Relaxed structures from a DFT study of Al substituting for Co at the Σ9 (221)[1-10] symmetric tilt grain boundary in fluorite CoSi2

They can include metastable forms and reference structures, such as a clean host or a free molecule. Learned potentials proposed many of the starting structures, and made any amorphous part.

A slab (1 Al, 83 Co and 168 Si atoms), relaxed in r2SCAN with the first 42 atoms held:
252
Lattice="11.276 0 0 0 11.276 0 0 0 37.57" pbc="T T F"
Si 0.838 6.887 16.794
Si 4.597 6.887 16.794
Si 8.356 6.887 16.794
Si 2.748 1.218 16.913
Si 6.507 1.218 16.913
Si 10.266 1.218 16.913
Co 0.875 2.453 17.428
Co 4.633 2.453 17.428
Co 8.392 2.453 17.428
Si 2.754 3.601 17.701
Si 6.513 3.601 17.701
Si 10.271 3.601 17.701
Si 0.875 9.292 17.97
Si 4.634 9.292 17.97
Si 8.392 9.292 17.97
Co 2.731 10.625 18.199
Co 6.49 10.625 18.199
Co 10.249 10.625 18.199
Si 0.838 0.519 18.541
Si 4.596 0.519 18.541
Si 8.355 0.519 18.541
Si 1.045 6.157 19.025
Si 4.804 6.157 19.025
Si 8.562 6.157 19.025
Co 2.91 4.987 19.367
Co 6.669 4.987 19.367
Co 10.427 4.987 19.367
Si 1.008 3.654 19.596
Si 4.766 3.654 19.596
Si 8.525 3.654 19.596
Si 2.888 9.239 19.865
Si 6.646 9.239 19.865
Si 10.405 9.239 19.865
Co 1.008 8.091 20.138
Co 4.767 8.091 20.138
Co 8.525 8.091 20.138
Si 2.893 6.856 20.653
Si 6.652 6.856 20.653
Si 10.41 6.856 20.653
Si 1.044 1.249 20.772
Si 4.803 1.249 20.772
Si 8.562 1.249 20.772
Si 2.748 5.023 6.491
Si 6.506 5.023 6.491
Si 10.265 5.023 6.491
Co 0.868 6.326 6.803
Co 4.626 6.327 6.803
Co 8.385 6.327 6.803
Si 2.747 7.513 7.315
Si 6.506 7.514 7.316
Si 10.265 7.514 7.315
Si 0.867 1.931 7.373
Si 4.626 1.931 7.374
Si 8.385 1.931 7.373
Co 2.746 3.148 7.701
Co 6.505 3.148 7.702
Co 10.263 3.148 7.701
Si 0.867 4.424 8.098
Si 4.625 4.424 8.098
Si 8.384 4.424 8.098
Si 2.746 10.044 8.156
Si 6.505 10.044 8.155
Si 10.263 10.044 8.156
Co 0.866 11.247 8.526
Co 4.625 11.247 8.526
Co 8.383 11.247 8.526
Si 2.746 1.249 8.993
Si 6.504 1.249 8.993
Si 10.263 1.249 8.993
Si 0.869 6.907 9.006
Si 4.627 6.907 9.006
Si 8.386 6.907 9.006
Co 2.748 8.147 9.487
Co 6.506 8.147 9.487
Co 10.265 8.147 9.487
Si 2.745 3.777 9.894
Si 6.504 3.777 9.894
Si 10.263 3.777 9.894
Si 0.867 9.398 9.897
Si 4.625 9.397 9.897
Si 8.384 9.397 9.897
Co 0.866 5.03 10.329
Co 4.624 5.03 10.329
Co 8.383 5.03 10.329
Si 0.864 0.619 10.74
Si 4.622 0.619 10.74
Si 8.381 0.619 10.74
Si 2.744 6.263 10.802
Si 6.502 6.263 10.803
Si 10.261 6.263 10.802
Co 2.742 1.879 11.198
Co 6.5 1.879 11.198
Co 10.259 1.879 11.198
Si 0.861 3.137 11.652
Si 4.62 3.137 11.652
Si 8.379 3.137 11.652
Si 2.74 8.769 11.697
Si 6.499 8.769 11.697
Si 10.258 8.769 11.697
Co 0.862 10.028 12.105
Co 4.62 10.028 12.105
Co 8.379 10.028 12.105
Si 2.741 0.001 12.517
Si 6.499 0.001 12.517
Si 10.258 0.001 12.517
Si 0.86 5.641 12.553
Si 4.619 5.641 12.553
Si 8.377 5.641 12.553
Co 2.739 6.886 13.025
Co 6.497 6.886 13.026
Co 10.256 6.886 13.026
Si 2.738 2.519 13.41
Si 6.497 2.519 13.41
Si 10.255 2.519 13.41
Si 0.857 8.155 13.439
Si 4.616 8.155 13.439
Si 8.375 8.155 13.439
Co 0.857 3.772 13.885
Co 4.615 3.772 13.886
Co 8.374 3.772 13.886
Si 0.859 10.637 14.316
Si 4.617 10.637 14.316
Si 8.376 10.637 14.316
Si 2.734 5.017 14.365
Si 6.493 5.017 14.365
Si 10.251 5.017 14.365
Co 2.738 0.627 14.717
Co 6.497 0.627 14.717
Co 10.255 0.627 14.717
Si 0.858 1.861 15.167
Si 4.617 1.861 15.167
Si 8.376 1.861 15.167
Si 2.726 7.503 15.214
Si 6.485 7.503 15.214
Si 10.244 7.503 15.214
Co 0.852 8.762 15.685
Co 4.61 8.762 15.686
Co 8.369 8.762 15.686
Si 2.732 10.016 16.049
Si 6.491 10.015 16.049
Si 10.25 10.016 16.049
Si 0.854 4.339 16.06
Si 4.613 4.339 16.059
Si 8.371 4.339 16.06
Co 2.723 5.628 16.667
Co 6.481 5.629 16.669
Co 10.239 5.628 16.667
Co 2.92 11.267 20.896
Co 6.68 11.265 20.898
Co 10.44 11.267 20.897
Si 2.91 4.379 21.52
Si 6.669 4.377 21.517
Si 10.427 4.379 21.52
Si 1.032 9.975 21.514
Si 4.788 9.977 21.508
Si 8.551 9.977 21.508
Co 1.033 3.128 21.877
Co 4.792 3.125 21.878
Co 8.551 3.125 21.879
Si 6.677 1.864 22.347
Si 2.917 1.865 22.351
Si 10.437 1.865 22.352
Si 1.027 7.503 22.406
Si 4.785 7.498 22.399
Si 8.546 7.498 22.4
Co 2.908 6.268 22.85
Co 6.666 6.265 22.844
Co 10.426 6.268 22.85
Si 4.788 5 23.247
Si 8.548 5 23.248
Si 6.673 10.649 23.201
Si 2.913 10.657 23.204
Si 10.433 10.656 23.204
Si 1.03 5.001 23.257
Co 1.036 9.413 23.696
Co 4.788 9.405 23.682
Co 8.559 9.405 23.683
Si 1.038 2.522 24.126
Si 4.795 2.513 24.124
Si 8.558 2.514 24.125
Si 6.673 8.158 24.146
Si 2.911 8.149 24.178
Si 10.437 8.149 24.179
Co 6.677 1.245 24.529
Co 2.915 1.251 24.539
Co 10.438 1.251 24.54
Si 1.039 0.002 25.034
Si 4.794 0.003 25.01
Si 8.56 0.003 25.011
Si 6.676 5.633 25.043
Si 2.914 5.64 25.052
Si 10.44 5.641 25.052
Co 1.04 4.391 25.469
Co 4.791 4.386 25.455
Co 8.564 4.387 25.456
Si 2.921 3.12 25.894
Si 6.678 3.126 25.858
Si 10.435 3.121 25.893
Si 1.04 8.789 25.931
Si 4.783 8.765 25.913
Si 8.574 8.765 25.914
Co 2.899 7.502 26.401
Co 6.679 7.523 26.351
Co 10.458 7.502 26.402
Si 2.921 0.632 26.758
Si 6.68 0.625 26.756
Si 10.438 0.632 26.758
Si 4.801 6.263 26.811
Si 8.556 6.263 26.814
Si 1.04 6.228 26.879
Co 4.795 10.661 27.229
Co 8.566 10.662 27.23
Co 1.042 10.68 27.268
Si 1.041 3.753 27.638
Si 4.809 3.757 27.648
Si 8.549 3.759 27.649
Si 2.915 9.405 27.688
Si 6.681 9.413 27.655
Si 10.447 9.405 27.69
Co 2.914 2.492 28.114
Co 6.681 2.513 28.068
Co 10.445 2.494 28.111
Si 4.82 1.268 28.542
Si 8.543 1.268 28.543
Si 1.042 1.254 28.6
Si 2.905 6.885 28.61
Si 6.681 6.922 28.557
Si 10.457 6.885 28.611
Co 4.819 5.646 29.021
Co 8.543 5.646 29.025
Co 1.043 5.487 29.187
Si 3.041 4.414 29.391
Si 6.682 4.41 29.386
Si 10.323 4.412 29.392
Si 4.812 10.064 29.44
Si 8.552 10.064 29.442
Si 1.043 10.127 29.507
Co 2.881 8.808 29.907
Co 6.682 8.807 29.855
Co 10.483 8.807 29.908
Si 1.045 7.523 30.21
Si 4.799 7.598 30.198
Si 8.568 7.598 30.202
Si 6.683 1.893 30.261
Si 3.014 2.006 30.339
Si 10.361 1.997 30.335
Co 4.785 0.709 30.758
Co 8.58 0.709 30.758
Al 1.046 3.565 30.766
Si 6.684 10.709 31.047
Si 3.063 10.634 31.104
Si 10.305 10.636 31.102

A slab (1 Al, 83 Co and 168 Si atoms), relaxed in r2SCAN with the first 42 atoms held:
252
Lattice="11.276 0 0 0 11.276 0 0 0 37.57" pbc="T T F"
Si 0.838 6.887 16.794
Si 4.597 6.887 16.794
Si 8.356 6.887 16.794
Si 2.748 1.218 16.913
Si 6.507 1.218 16.913
Si 10.266 1.218 16.913
Co 0.875 2.453 17.428
Co 4.633 2.453 17.428
Co 8.392 2.453 17.428
Si 2.754 3.601 17.701
Si 6.513 3.601 17.701
Si 10.271 3.601 17.701
Si 0.875 9.292 17.97
Si 4.634 9.292 17.97
Si 8.392 9.292 17.97
Co 2.731 10.625 18.199
Co 6.49 10.625 18.199
Co 10.249 10.625 18.199
Si 0.838 0.519 18.541
Si 4.596 0.519 18.541
Si 8.355 0.519 18.541
Si 1.045 6.157 19.025
Si 4.804 6.157 19.025
Si 8.562 6.157 19.025
Co 2.91 4.987 19.367
Co 6.669 4.987 19.367
Co 10.427 4.987 19.367
Si 1.008 3.654 19.596
Si 4.766 3.654 19.596
Si 8.525 3.654 19.596
Si 2.888 9.239 19.865
Si 6.646 9.239 19.865
Si 10.405 9.239 19.865
Co 1.008 8.091 20.138
Co 4.767 8.091 20.138
Co 8.525 8.091 20.138
Si 2.893 6.856 20.653
Si 6.652 6.856 20.653
Si 10.41 6.856 20.653
Si 1.044 1.249 20.772
Si 4.803 1.249 20.772
Si 8.562 1.249 20.772
Si 2.747 5.027 6.49
Si 6.506 5.027 6.49
Si 10.264 5.027 6.49
Co 0.867 6.331 6.803
Co 4.626 6.331 6.803
Co 8.384 6.331 6.803
Si 2.747 7.518 7.316
Si 6.506 7.518 7.316
Si 10.264 7.518 7.316
Si 0.867 1.935 7.372
Si 4.626 1.934 7.373
Si 8.384 1.935 7.373
Co 2.746 3.152 7.7
Co 6.504 3.152 7.701
Co 10.263 3.152 7.7
Si 0.866 4.428 8.097
Si 4.625 4.428 8.097
Si 8.383 4.428 8.098
Si 2.746 10.048 8.155
Si 6.504 10.048 8.155
Si 10.263 10.048 8.155
Co 0.866 11.251 8.526
Co 4.624 11.251 8.526
Co 8.383 11.251 8.526
Si 2.745 1.253 8.992
Si 6.504 1.253 8.993
Si 10.263 1.253 8.992
Si 0.868 6.911 9.006
Si 4.627 6.911 9.007
Si 8.385 6.911 9.007
Co 2.747 8.15 9.486
Co 6.506 8.15 9.487
Co 10.264 8.15 9.487
Si 2.745 3.78 9.893
Si 6.504 3.78 9.894
Si 10.262 3.78 9.893
Si 0.866 9.401 9.897
Si 4.625 9.401 9.897
Si 8.384 9.401 9.897
Co 0.865 5.034 10.329
Co 4.624 5.034 10.329
Co 8.382 5.034 10.329
Si 0.863 0.622 10.74
Si 4.622 0.622 10.74
Si 8.38 0.622 10.74
Si 2.743 6.266 10.802
Si 6.502 6.266 10.802
Si 10.26 6.266 10.802
Co 2.741 1.883 11.197
Co 6.5 1.882 11.198
Co 10.259 1.883 11.197
Si 0.861 3.14 11.651
Si 4.62 3.139 11.652
Si 8.378 3.139 11.652
Si 2.74 8.772 11.697
Si 6.499 8.772 11.698
Si 10.257 8.772 11.697
Co 0.861 10.03 12.104
Co 4.62 10.03 12.105
Co 8.379 10.03 12.105
Si 2.74 0.004 12.517
Si 6.499 0.003 12.517
Si 10.258 0.004 12.517
Si 0.86 5.643 12.553
Si 4.619 5.643 12.553
Si 8.377 5.643 12.553
Co 2.738 6.888 13.025
Co 6.497 6.888 13.025
Co 10.255 6.888 13.025
Si 2.738 2.521 13.409
Si 6.496 2.52 13.41
Si 10.255 2.521 13.409
Si 0.857 8.157 13.438
Si 4.615 8.157 13.439
Si 8.374 8.157 13.439
Co 0.856 3.773 13.885
Co 4.615 3.773 13.885
Co 8.373 3.773 13.886
Si 0.859 10.639 14.315
Si 4.617 10.639 14.316
Si 8.376 10.639 14.316
Si 2.734 5.018 14.364
Si 6.492 5.018 14.365
Si 10.251 5.018 14.365
Co 2.738 0.628 14.717
Co 6.496 0.628 14.717
Co 10.255 0.628 14.717
Si 0.858 1.862 15.166
Si 4.616 1.862 15.167
Si 8.375 1.862 15.167
Si 2.726 7.504 15.214
Si 6.485 7.504 15.214
Si 10.244 7.504 15.214
Co 0.851 8.764 15.685
Co 4.61 8.763 15.686
Co 8.369 8.763 15.686
Si 2.732 10.017 16.049
Si 6.491 10.016 16.049
Si 10.25 10.017 16.049
Si 0.854 4.34 16.06
Si 4.613 4.34 16.06
Si 8.372 4.34 16.06
Co 2.723 5.629 16.665
Co 6.481 5.63 16.668
Co 10.239 5.63 16.667
Co 2.922 11.269 20.892
Co 6.68 11.263 20.903
Co 10.438 11.268 20.893
Si 2.908 4.38 21.518
Si 6.669 4.377 21.516
Si 10.429 4.38 21.518
Si 1.031 9.978 21.507
Si 4.788 9.975 21.512
Si 8.551 9.975 21.512
Co 1.033 3.129 21.891
Co 4.792 3.127 21.88
Co 8.551 3.127 21.881
Si 2.918 1.863 22.349
Si 6.677 1.863 22.345
Si 10.436 1.863 22.349
Si 1.027 7.5 22.395
Si 4.782 7.497 22.399
Si 8.548 7.497 22.399
Co 2.904 6.266 22.849
Co 6.666 6.265 22.845
Co 10.429 6.266 22.849
Si 4.786 5.003 23.248
Si 8.549 5.003 23.248
Si 6.672 10.643 23.206
Si 2.909 10.652 23.199
Si 10.436 10.651 23.199
Si 1.03 4.998 23.276
Co 1.036 9.405 23.678
Co 4.784 9.398 23.69
Co 8.562 9.398 23.691
Si 1.038 2.526 24.14
Si 4.794 2.517 24.125
Si 8.558 2.517 24.126
Si 2.907 8.144 24.188
Si 10.44 8.145 24.188
Si 6.673 8.153 24.158
Co 2.916 1.246 24.533
Co 6.676 1.247 24.526
Co 10.437 1.245 24.533
Si 4.798 0.002 25.012
Si 8.555 0.002 25.013
Si 2.916 5.646 25.039
Si 6.676 5.644 25.043
Si 10.436 5.646 25.04
Si 1.039 11.272 25.024
Co 1.039 4.402 25.511
Co 4.793 4.4 25.462
Co 8.561 4.401 25.462
Si 6.678 3.131 25.848
Si 2.926 3.123 25.862
Si 10.43 3.123 25.862
Si 1.04 8.786 25.901
Si 4.783 8.763 25.924
Si 8.572 8.764 25.925
Co 2.892 7.494 26.415
Co 6.678 7.517 26.367
Co 10.465 7.495 26.414
Si 2.918 0.628 26.761
Si 6.68 0.625 26.756
Si 10.442 0.628 26.762
Si 4.806 6.263 26.827
Si 8.552 6.263 26.827
Si 1.04 6.242 26.878
Co 1.043 10.656 27.25
Co 4.8 10.666 27.232
Co 8.562 10.667 27.233
Si 1.042 3.732 27.688
Si 4.812 3.765 27.656
Si 8.548 3.765 27.655
Si 2.931 9.421 27.694
Si 6.681 9.417 27.666
Si 10.432 9.422 27.694
Co 6.682 2.517 28.046
Co 2.923 2.512 28.058
Co 10.439 2.512 28.058
Si 1.045 1.27 28.567
Si 4.81 1.271 28.551
Si 8.555 1.271 28.552
Si 2.959 6.934 28.602
Si 6.682 6.906 28.58
Si 10.406 6.934 28.603
Co 8.559 5.634 29.05
Co 4.806 5.634 29.05
Si 6.684 4.393 29.426
Si 1.045 10.093 29.471
Si 4.803 10.089 29.468
Si 8.563 10.09 29.468
Si 3.165 4.226 29.569
Si 10.202 4.227 29.566
Al 1.046 5.418 29.778
Co 2.938 8.799 29.899
Co 6.684 8.822 29.867
Co 10.429 8.8 29.898
Si 6.683 1.945 30.24
Si 4.846 7.609 30.195
Si 8.524 7.609 30.194
Si 2.932 1.888 30.273
Si 10.435 1.889 30.273
Si 1.045 7.764 30.438
Co 1.045 0.692 30.761
Co 4.821 0.705 30.763
Co 8.546 0.707 30.764
Si 2.934 10.698 31.091
Si 6.684 10.678 31.078
Si 10.433 10.698 31.091

A slab (84 Co and 168 Si atoms), relaxed in r2SCAN with the first 42 atoms held:
252
Lattice="11.276 0 0 0 11.276 0 0 0 37.57" pbc="T T F"
Si 0.838 6.887 16.794
Si 4.597 6.887 16.794
Si 8.356 6.887 16.794
Si 2.748 1.218 16.913
Si 6.507 1.218 16.913
Si 10.266 1.218 16.913
Co 0.875 2.453 17.428
Co 4.633 2.453 17.428
Co 8.392 2.453 17.428
Si 2.754 3.601 17.701
Si 6.513 3.601 17.701
Si 10.271 3.601 17.701
Si 0.875 9.292 17.97
Si 4.634 9.292 17.97
Si 8.392 9.292 17.97
Co 2.731 10.625 18.199
Co 6.49 10.625 18.199
Co 10.249 10.625 18.199
Si 0.838 0.519 18.541
Si 4.596 0.519 18.541
Si 8.355 0.519 18.541
Si 1.045 6.157 19.025
Si 4.804 6.157 19.025
Si 8.562 6.157 19.025
Co 2.91 4.987 19.367
Co 6.669 4.987 19.367
Co 10.427 4.987 19.367
Si 1.008 3.654 19.596
Si 4.766 3.654 19.596
Si 8.525 3.654 19.596
Si 2.888 9.239 19.865
Si 6.646 9.239 19.865
Si 10.405 9.239 19.865
Co 1.008 8.091 20.138
Co 4.767 8.091 20.138
Co 8.525 8.091 20.138
Si 2.893 6.856 20.653
Si 6.652 6.856 20.653
Si 10.41 6.856 20.653
Si 1.044 1.249 20.772
Si 4.803 1.249 20.772
Si 8.562 1.249 20.772
Si 2.748 5.024 6.491
Si 6.506 5.024 6.491
Si 10.265 5.024 6.491
Co 0.868 6.327 6.803
Co 4.626 6.328 6.803
Co 8.385 6.327 6.803
Si 2.747 7.515 7.316
Si 6.506 7.515 7.316
Si 10.265 7.515 7.316
Si 0.867 1.932 7.374
Si 4.626 1.931 7.374
Si 8.385 1.931 7.374
Co 2.746 3.149 7.702
Co 6.505 3.149 7.701
Co 10.263 3.149 7.702
Si 0.867 4.425 8.098
Si 4.625 4.425 8.098
Si 8.384 4.425 8.098
Si 2.746 10.045 8.156
Si 6.505 10.045 8.155
Si 10.263 10.045 8.156
Co 0.866 11.248 8.527
Co 4.625 11.248 8.526
Co 8.383 11.248 8.526
Si 2.746 1.25 8.993
Si 6.504 1.25 8.993
Si 10.263 1.25 8.993
Si 0.868 6.908 9.006
Si 4.627 6.908 9.006
Si 8.386 6.908 9.006
Co 2.748 8.148 9.487
Co 6.506 8.147 9.487
Co 10.265 8.148 9.487
Si 2.745 3.777 9.894
Si 6.504 3.777 9.894
Si 10.263 3.777 9.894
Si 0.867 9.398 9.897
Si 4.625 9.398 9.897
Si 8.384 9.398 9.897
Co 0.865 5.031 10.329
Co 4.624 5.031 10.329
Co 8.383 5.031 10.329
Si 0.864 0.62 10.74
Si 4.622 0.62 10.74
Si 8.381 0.62 10.74
Si 2.744 6.264 10.802
Si 6.502 6.264 10.802
Si 10.261 6.264 10.802
Co 2.742 1.88 11.198
Co 6.5 1.88 11.198
Co 10.259 1.88 11.198
Si 0.861 3.137 11.651
Si 4.62 3.137 11.652
Si 8.379 3.137 11.652
Si 2.74 8.77 11.697
Si 6.499 8.77 11.697
Si 10.258 8.77 11.697
Co 0.862 10.028 12.105
Co 4.62 10.028 12.105
Co 8.379 10.028 12.105
Si 2.741 0.001 12.517
Si 6.499 0.001 12.517
Si 10.258 0.001 12.517
Si 0.86 5.641 12.553
Si 4.619 5.641 12.553
Si 8.377 5.641 12.553
Co 2.739 6.886 13.025
Co 6.497 6.886 13.026
Co 10.256 6.886 13.025
Si 2.738 2.519 13.41
Si 6.497 2.519 13.41
Si 10.255 2.519 13.41
Si 0.857 8.155 13.439
Si 4.616 8.155 13.439
Si 8.374 8.155 13.439
Co 0.857 3.772 13.885
Co 4.615 3.772 13.885
Co 8.374 3.772 13.885
Si 0.859 10.637 14.316
Si 4.617 10.637 14.316
Si 8.376 10.637 14.316
Si 2.734 5.017 14.364
Si 6.493 5.017 14.365
Si 10.251 5.017 14.364
Co 2.738 0.627 14.717
Co 6.497 0.627 14.717
Co 10.255 0.627 14.717
Si 0.858 1.861 15.167
Si 4.617 1.861 15.167
Si 8.375 1.861 15.167
Si 2.726 7.503 15.214
Si 6.485 7.503 15.214
Si 10.244 7.503 15.214
Co 0.851 8.763 15.686
Co 4.61 8.763 15.686
Co 8.369 8.763 15.686
Si 2.732 10.016 16.049
Si 6.491 10.016 16.049
Si 10.25 10.016 16.049
Si 0.854 4.339 16.059
Si 4.613 4.34 16.06
Si 8.372 4.339 16.059
Co 2.721 5.629 16.666
Co 6.481 5.629 16.667
Co 10.24 5.629 16.666
Co 2.921 11.267 20.898
Co 6.68 11.267 20.897
Co 10.438 11.266 20.899
Si 2.912 4.376 21.516
Si 6.668 4.377 21.519
Si 10.425 4.375 21.516
Si 1.031 9.976 21.511
Si 4.789 9.977 21.506
Si 8.549 9.977 21.506
Co 1.033 3.125 21.875
Co 4.791 3.124 21.881
Co 8.55 3.124 21.882
Si 2.917 1.863 22.356
Si 6.676 1.864 22.352
Si 10.437 1.863 22.357
Si 1.027 7.5 22.4
Si 4.787 7.496 22.4
Si 8.543 7.496 22.4
Co 2.909 6.264 22.846
Co 10.424 6.264 22.846
Co 6.666 6.261 22.851
Si 1.03 5.003 23.236
Si 2.913 10.655 23.204
Si 6.673 10.652 23.2
Si 10.432 10.655 23.204
Si 4.787 4.997 23.259
Si 8.548 4.997 23.261
Co 1.036 9.409 23.69
Co 4.794 9.407 23.678
Co 8.553 9.407 23.678
Si 1.037 2.515 24.118
Si 4.796 2.513 24.128
Si 8.555 2.513 24.129
Si 2.917 8.152 24.161
Si 6.673 8.153 24.158
Si 10.429 8.152 24.161
Co 2.914 1.247 24.546
Co 6.675 1.247 24.54
Co 10.438 1.247 24.547
Si 4.797 0.001 25.01
Si 8.554 0.002 25.011
Si 2.923 5.641 25.045
Si 10.426 5.642 25.045
Si 1.038 11.27 25.031
Si 6.675 5.63 25.052
Co 1.037 4.397 25.437
Co 4.792 4.381 25.474
Co 8.56 4.38 25.475
Si 2.923 3.121 25.885
Si 6.676 3.128 25.875
Si 10.43 3.121 25.887
Si 1.038 8.772 25.919
Si 4.797 8.769 25.911
Si 8.556 8.769 25.911
Co 2.919 7.513 26.375
Co 6.678 7.511 26.368
Co 10.436 7.512 26.375
Si 2.926 0.634 26.763
Si 6.678 0.624 26.765
Si 10.43 0.634 26.763
Si 1.04 6.259 26.826
Si 4.803 6.252 26.838
Si 8.553 6.252 26.84
Co 4.796 10.664 27.232
Co 8.563 10.665 27.233
Co 1.041 10.65 27.264
Si 1.041 3.76 27.565
Si 4.787 3.752 27.686
Si 8.569 3.751 27.686
Si 2.924 9.396 27.682
Si 6.681 9.406 27.665
Si 10.436 9.396 27.683
Co 2.884 2.505 28.122
Co 6.679 2.507 28.075
Co 10.476 2.504 28.123
Si 1.043 1.206 28.525
Si 4.795 1.282 28.542
Si 8.565 1.282 28.543
Si 2.92 6.883 28.575
Si 6.679 6.886 28.576
Si 10.438 6.882 28.575
Co 1.042 5.56 29.043
Co 4.799 5.612 29.064
Co 8.56 5.611 29.067
Si 6.679 4.394 29.411
Si 4.811 10.055 29.445
Si 8.549 10.053 29.446
Si 2.96 4.435 29.498
Si 10.401 4.436 29.5
Si 1.04 10.123 29.534
Co 1.041 3.095 29.796
Co 2.892 8.785 29.889
Co 6.68 8.789 29.862
Co 10.467 8.783 29.889
Si 1.042 7.529 30.141
Si 4.793 7.585 30.202
Si 8.567 7.584 30.203
Si 6.681 1.861 30.268
Si 2.94 1.938 30.355
Si 10.425 1.93 30.355
Co 4.757 0.711 30.741
Co 8.603 0.709 30.739
Si 6.68 10.71 31.047
Si 3.032 10.615 31.085
Si 10.331 10.616 31.083
